Relaxed crystal structures

Na2AlRhO4 (C2/m), relaxed in r2SCAN+rVV10:
{"group": "C2/m", "cell": {"a": 10.563, "b": 2.959, "c": 5.184, "beta": 100.03}, "sites": [["Na", "4i", 0.2435, 0, 0.7461], ["Al", "2a", 0, 0, 0], ["Rh", "2d", 0, 0.5, 0.5], ["O", "4i", 0.0995, 0, 0.3456], ["O", "4i", 0.4024, 0, 0.1164]]}

Na2YInO4 (R-3m), relaxed in r2SCAN+rVV10:
{"group": "R-3m", "cell": {"a": 3.318, "c": 32.52}, "sites": [["In", "3a", 0, 0, 0], ["Y", "3b", 0, 0, 0.5], ["Na", "6c", 0, 0, 0.2517], ["O", "6c", 0, 0, 0.1298], ["O", "6c", 0, 0, 0.3681]]}

NaAgSb2O6 (R3), relaxed in r2SCAN+rVV10:
{"group": "R3", "cell": {"a": 5.334, "c": 16.021}, "sites": [["Ag", "3a", 0, 0, 0.365], ["Na", "3a", 0, 0, 0.639], ["Sb", "3a", 0, 0, 0.1604], ["Sb", "3a", 0, 0, 0.8371], ["O", "9b", 0.325, 0.0396, 0.2337], ["O", "9b", 0.6753, 0.9433, 0.7606]]}

Na2ScInO4 (R-3m), relaxed in r2SCAN+rVV10:
{"group": "R-3m", "cell": {"a": 3.188, "c": 32.357}, "sites": [["In", "3a", 0, 0, 0], ["Sc", "3b", 0, 0, 0.5], ["Na", "6c", 0, 0, 0.2491], ["O", "6c", 0, 0, 0.1329], ["O", "6c", 0, 0, 0.3699]]}

Na2LuInO4 (R-3m), relaxed in r2SCAN+rVV10:
{"group": "R-3m", "cell": {"a": 3.271, "c": 32.507}, "sites": [["In", "3a", 0, 0, 0], ["Lu", "3b", 0, 0, 0.5], ["Na", "6c", 0, 0, 0.2509], ["O", "6c", 0, 0, 0.1307], ["O", "6c", 0, 0, 0.3687]]}

Na2LuInO4 (C2/m), relaxed in r2SCAN+rVV10:
{"group": "C2/m", "cell": {"a": 11.048, "b": 3.273, "c": 5.64, "beta": 99.5}, "sites": [["Na", "4i", 0.2521, 0, 0.7549], ["In", "2a", 0, 0, 0], ["Lu", "2d", 0, 0.5, 0.5], ["O", "4i", 0.1081, 0, 0.3692], ["O", "4i", 0.3924, 0, 0.1272]]}

NaLuO2 (R-3m), relaxed in r2SCAN+rVV10:
{"group": "R-3m", "cell": {"a": 3.307, "c": 16.33}, "sites": [["Na", "3a", 0, 0, 0], ["Lu", "3b", 0, 0, 0.5], ["O", "6c", 0, 0, 0.2375]]}

Na2YInO4 (C2/m), relaxed in r2SCAN:
{"group": "C2/m", "cell": {"a": 11.146, "b": 3.327, "c": 5.722, "beta": 99.41}, "sites": [["Na", "4i", 0.2532, 0, 0.7589], ["In", "2a", 0, 0, 0], ["Y", "2d", 0, 0.5, 0.5], ["O", "4i", 0.1083, 0, 0.3643], ["O", "4i", 0.393, 0, 0.1233]]}
